Relaxed surfaces of OsPtSb2Zr2 (I-42d)

Miller indices refer to the conventional cell with roughly a = 6.4 Å, c = 12.7 Å. A slab's termination, or an adsorbate's site, needn't be the most stable one. Unless it was free, the lattice is the bulk crystal's, which may come from another functional.

A (110) slab (6 Os, 6 Pt, 12 Sb and 12 Zr atoms), relaxed in r2SCAN:
36
Lattice="7.7828 0 0 -2.5814 7.3422 0 0 0 26.3397" pbc="T T F"
Sb -0.061 2.835 7.347
Sb 2.486 6.47 7.392
Zr 2.616 0.956 7.649
Zr 5.107 4.576 7.633
Os 2.658 3.672 7.748
Pt 5.202 7.322 7.706
Zr 1.365 4.577 9.732
Os 3.866 0.022 9.805
Zr 6.501 0.887 9.757
Sb 3.921 2.69 9.816
Pt 6.485 3.674 9.802
Sb -1.219 6.424 9.857
Zr 2.593 0.907 12.048
Sb 2.642 6.45 11.991
Os -2.57 7.329 12.043
Sb -0.009 2.71 12.076
Pt 2.617 3.662 12.055
Zr 5.213 4.586 12.065
Zr 6.504 0.915 14.274
Sb 3.933 2.778 14.348
Os -1.279 3.658 14.297
Zr 1.302 4.578 14.291
Sb -1.299 6.382 14.264
Pt 1.326 7.333 14.285
Pt 7.776 0.003 16.538
Sb 0.072 2.753 16.483
Os 2.575 3.693 16.534
Sb 2.63 6.361 16.524
Zr 2.655 0.906 16.608
Zr 5.21 4.558 16.583
Os 3.949 0.001 18.591
Pt 6.493 3.651 18.633
Zr 6.398 0.905 18.707
Zr 1.325 4.627 18.691
Sb 3.777 2.799 18.948
Sb -1.352 6.506 18.993

A (112) slab (6 Os, 6 Pt, 12 Sb and 12 Zr atoms), relaxed in r2SCAN with the first 12 atoms held:
36
Lattice="7.7828 0 0 0 8.9979 0 0 0 24.2191" pbc="T T F"
Sb 2.569 0.046 11.246
Sb 6.461 2.203 11.246
Sb 2.623 4.453 11.171
Sb 6.514 6.795 11.171
Os 0 0 12.127
Os 3.891 2.249 12.127
Pt 0 4.499 12.127
Pt 3.891 6.748 12.127
Zr 5.19 0.004 13.041
Zr 1.298 2.245 13.041
Zr 5.184 4.495 13.048
Zr 1.293 6.753 13.048
Sb 1.32 2.294 7.653
Sb 5.169 4.549 7.707
Sb 1.278 6.698 7.707
Sb 5.211 8.953 7.653
Pt 6.494 2.257 8.508
Os 2.589 4.506 8.471
Os 6.481 6.742 8.471
Pt 2.603 8.99 8.508
Zr 3.898 2.259 9.349
Zr 0.006 8.989 9.349
Zr 7.78 4.506 9.365
Zr 3.888 6.742 9.365
Sb 3.891 2.279 14.86
Sb 7.776 4.531 14.942
Sb 3.885 6.717 14.942
Sb 0 8.969 14.86
Os 5.193 4.483 15.746
Os 1.301 6.765 15.746
Pt 5.175 0.007 15.859
Pt 1.284 2.242 15.859
Zr 6.458 2.273 16.611
Zr 2.613 4.519 16.622
Zr 6.505 6.728 16.622
Zr 2.566 8.975 16.611

A (102) slab (10 Os, 10 Pt, 20 Sb and 20 Zr atoms), relaxed in r2SCAN:
60
Lattice="6.3625 0 0 0 17.9792 0 0 0 24.0818" pbc="T T F"
Sb 1.501 4.549 7.322
Sb 1.53 0.017 7.405
Sb 1.52 8.976 7.366
Sb 1.527 13.444 7.443
Zr 4.833 0.03 7.609
Zr 4.736 4.588 7.613
Zr 4.712 8.977 7.646
Zr 4.775 13.412 7.632
Pt 3.23 2.297 7.673
Pt 3.232 15.737 7.689
Os 3.196 6.74 7.762
Os 3.187 11.202 7.777
Os 6.301 0.012 9.744
Zr 1.6 2.254 9.732
Zr 1.586 15.711 9.725
Sb 4.812 2.229 9.839
Pt 6.346 4.507 9.788
Zr 1.661 6.753 9.771
Pt 6.357 8.978 9.839
Zr 1.647 11.229 9.76
Sb 4.827 11.256 9.816
Os 6.319 13.489 9.798
Sb 4.879 15.719 9.789
Sb 4.757 6.756 9.869
Sb 1.591 0.046 11.955
Zr 4.761 -0.001 11.997
Os 3.198 2.25 11.986
Sb 1.651 4.491 12.041
Zr 4.765 4.491 12.041
Sb 1.53 13.48 12.041
Zr 4.762 13.48 12.041
Pt 3.185 15.734 11.992
Os 3.198 6.731 12.095
Sb 1.591 8.935 12.126
Zr 4.761 8.982 12.085
Pt 3.185 11.227 12.09
Pt 6.357 0.003 14.243
Sb 4.757 2.225 14.213
Sb 4.812 6.752 14.243
Zr 1.661 2.229 14.311
Pt 6.346 4.474 14.294
Zr 1.6 6.727 14.35
Os 6.301 8.97 14.338
Sb 4.879 11.241 14.293
Os 6.319 13.472 14.284
Zr 1.647 15.732 14.322
Sb 4.827 15.705 14.266
Zr 1.586 11.249 14.357
Os 3.196 2.242 16.32
Os 3.187 15.758 16.305
Zr 4.712 0.005 16.436
Pt 3.23 6.684 16.409
Pt 3.232 11.224 16.393
Zr 4.775 13.549 16.45
Zr 4.736 4.393 16.469
Zr 4.833 8.951 16.473
Sb 1.527 13.516 16.639
Sb 1.52 0.005 16.716
Sb 1.53 8.965 16.677
Sb 1.501 4.432 16.76

A (101) slab (4 Os, 4 Pt, 8 Sb and 8 Zr atoms), relaxed in r2SCAN with the first 9 atoms held:
24
Lattice="6.3625 0 0 -3.1813 7.103 0 0 0 25.6606" pbc="T T F"
Sb 1.656 2.121 11.055
Zr 4.766 2.121 11.055
Os 0 7.092 11.767
Sb -1.591 4.99 12.419
Zr 1.591 4.963 12.472
Pt 0 2.829 13.189
Zr 1.597 0.697 13.9
Sb 4.707 0.697 13.9
Pt 3.181 5.668 14.611
Pt -0.089 5.422 7.749
Sb 4.586 3.382 8.043
Zr 1.649 3.597 8.332
Pt 0.036 1.485 9.053
Sb 1.609 6.447 9.61
Zr -1.588 6.355 9.665
Os 3.123 4.253 10.353
Sb 1.647 3.534 15.336
Zr -1.545 3.526 15.384
Os 3.129 1.373 15.985
Zr 1.592 6.458 16.781
Sb -1.59 6.341 16.863
Os 0.021 4.155 17.271
Zr 1.439 1.996 17.957
Sb 4.62 2.119 18.212

A (103) slab (12 Os, 12 Pt, 24 Sb and 24 Zr atoms), relaxed in r2SCAN:
72
Lattice="6.3625 0 0 0 22.9273 0 0 0 25.5743" pbc="T T F"
Sb 4.586 10.189 7.422
Zr 1.351 10.074 7.748
Os 3.175 1.067 8.117
Os 0.044 12.237 8.207
Sb 1.506 3.149 8.259
Sb 4.708 14.512 8.323
Zr 4.704 3.015 8.448
Zr 1.616 14.459 8.511
Pt 3.247 5.313 8.912
Pt 0.071 16.691 9.027
Sb 1.554 7.458 9.199
Zr 4.854 7.589 9.221
Sb 4.734 18.927 9.154
Zr 1.696 18.91 9.349
Pt 3.145 9.68 9.798
Pt 0.104 21.08 9.798
Sb 4.871 0.377 10.035
Zr 1.666 0.504 10.062
Sb 1.638 11.928 10.246
Zr 4.812 11.9 10.159
Os 6.326 2.651 10.546
Os 3.146 14.087 10.665
Zr 1.576 4.836 10.941
Sb 4.869 4.873 10.98
Zr 4.779 16.271 11.022
Sb 1.7 16.278 11.099
Os 6.318 7.068 11.423
Os 3.14 18.494 11.492
Zr 4.779 20.672 11.851
Zr 1.561 9.221 11.951
Sb 4.752 9.211 11.981
Sb 1.634 20.67 11.961
Pt 3.2 22.903 12.303
Pt -0.001 11.428 12.428
Sb 1.535 2.188 12.732
Zr 4.768 2.182 12.703
Sb 4.716 13.644 12.842
Zr 1.587 13.65 12.871
Pt 3.181 4.404 13.147
Pt 0.019 15.857 13.271
Sb 1.571 6.621 13.593
Zr 4.742 6.612 13.624
Sb 4.815 18.089 13.614
Zr 1.598 18.088 13.723
Os 6.321 20.265 14.082
Os 3.137 8.764 14.151
Sb 4.881 22.481 14.475
Sb 1.687 10.959 14.594
Zr 4.758 10.996 14.633
Zr 1.597 22.489 14.552
Os 6.327 1.745 14.91
Os 3.144 13.181 15.029
Sb 4.82 3.904 15.328
Zr 1.631 3.932 15.415
Zr 4.847 15.328 15.512
Sb 1.689 15.455 15.54
Pt 6.327 6.152 15.776
Pt 3.285 17.68 15.777
Zr 4.877 19.849 16.225
Zr 1.672 8.243 16.353
Sb 4.735 8.374 16.375
Sb 1.552 19.832 16.42
Pt 3.253 22.068 16.548
Pt 0.065 10.519 16.662
Zr 4.797 1.373 17.064
Zr 1.523 12.817 17.126
Sb 1.526 1.32 17.251
Sb 4.687 12.683 17.315
Os 3.225 3.595 17.368
Os 6.357 14.765 17.458
Zr 4.533 5.758 17.826
Sb 1.405 5.643 18.153

A (111) slab (10 Os, 10 Pt, 20 Sb and 20 Zr atoms), relaxed in r2SCAN with the first 20 atoms held:
60
Lattice="8.9979 0 0 -4.499 13.4747 0 0 0 25.6497" pbc="T T F"
Os 0 7.488 11.254
Pt 4.499 7.488 11.254
Sb 4.545 2.263 11.741
Sb -0.046 2.232 11.828
Zr -2.245 8.986 11.78
Zr 2.245 8.983 11.789
Pt 2.249 3.744 12.314
Os 6.748 3.744 12.314
Zr -0.004 5.242 12.84
Zr 4.503 5.239 12.849
Sb -2.296 11.994 12.801
Sb 2.296 11.963 12.888
Os 0 0 13.375
Pt 4.499 0 13.375
Zr 2.245 1.495 13.909
Zr 6.753 1.498 13.901
Sb 0.046 8.249 13.861
Sb 4.453 8.219 13.948
Pt -2.249 9.73 14.435
Os 2.249 9.73 14.435
Sb 4.486 3.839 7.695
Sb 0.004 3.94 7.656
Os 2.273 5.226 8.261
Pt 6.729 5.341 8.283
Sb 6.713 0.073 8.732
Zr 4.446 6.783 8.671
Zr 0.038 6.855 8.713
Sb 2.304 0.048 8.786
Os 4.527 1.517 9.148
Pt 0.006 1.548 9.184
Sb 4.544 9.733 9.528
Zr 2.264 3.041 9.648
Zr 6.743 3.032 9.646
Sb -0.035 9.733 9.623
Pt 2.255 11.23 10.229
Os -2.247 11.252 10.205
Zr -0.002 12.682 10.706
Zr 4.511 12.692 10.684
Sb 2.209 6.033 10.752
Sb 6.792 6.019 10.84
Sb 6.728 4.524 14.949
Sb 2.276 4.545 15.034
Zr 0.021 11.236 15.001
Zr 4.487 11.221 14.973
Os 4.525 5.988 15.451
Pt -0.013 6.029 15.55
Sb 0.03 0.802 15.971
Sb 4.469 0.836 16.016
Zr -2.274 7.503 16.035
Zr 2.267 7.545 16.041
Os 2.231 2.26 16.498
Pt 6.756 2.274 16.604
Zr 0.021 3.729 16.997
Zr 4.48 3.782 17.002
Sb 2.217 10.34 17.205
Sb -2.22 10.343 17.258
Pt 4.499 12.03 17.448
Os 0.007 12.097 17.407
Zr 2.191 13.38 17.942
Zr 2.29 0.001 17.962

A (213) slab (10 Os, 10 Pt, 20 Sb and 20 Zr atoms), relaxed in r2SCAN with the first 22 atoms held:
60
Lattice="7.7828 0 0 2.6007 13.9873 0 0 0 26.7549" pbc="T T F"
Os 3.891 10.853 11.289
Sb 3.913 1.502 11.56
Zr 5.19 8.447 11.582
Pt 7.783 13.024 11.88
Sb 7.751 3.653 12.223
Zr 9.081 10.609 12.17
Pt 1.291 1.207 12.47
Sb 3.86 5.735 12.789
Zr 5.184 12.778 12.768
Os 5.182 3.378 13.06
Sb 7.805 7.925 13.307
Zr 6.475 0.97 13.36
Os 1.291 5.548 13.651
Zr 2.589 3.142 13.944
Sb 3.913 10.185 13.922
Pt 5.182 7.719 14.241
Zr 6.48 5.304 14.532
Sb 7.751 12.336 14.585
Pt 9.074 9.89 14.832
Zr 2.584 7.473 15.129
Sb 1.259 0.43 15.151
Os 5.182 12.06 15.422
Sb 2.612 0.147 7.579
Pt 6.46 11.711 7.995
Sb 6.44 2.285 8.135
Zr 7.794 9.314 8.26
Os 0.075 0.039 8.476
Sb 2.629 4.471 8.731
Zr 3.839 11.592 8.707
Os 3.911 2.137 8.956
Sb 6.506 6.78 9.134
Zr 7.79 13.721 9.202
Pt 7.801 4.3 9.548
Zr 1.286 1.876 9.799
Sb 2.612 8.944 9.767
Pt 3.902 6.5 10.147
Zr 5.211 4.109 10.373
Sb 6.446 11.016 10.53
Os 7.789 8.723 10.684
Zr 1.3 6.284 10.958
Sb 2.603 13.218 10.992
Sb 5.169 2.613 15.683
Zr 6.457 9.643 15.74
Os 6.463 0.288 15.965
Sb 1.284 4.817 16.284
Zr 2.601 11.839 16.295
Pt 2.557 2.387 16.663
Sb 5.153 6.918 16.89
Zr 6.489 13.977 16.961
Pt 6.455 4.516 17.243
Zr 7.72 2.08 17.499
Sb 9.019 9.124 17.629
Os 2.582 6.732 17.719
Zr 3.84 4.341 17.997
Sb 5.336 11.344 18.131
Os 6.391 8.822 18.175
Zr 7.801 6.482 18.556
Sb 9.129 13.51 18.628
Pt 2.701 11.066 18.738
Zr 3.96 8.574 19.09
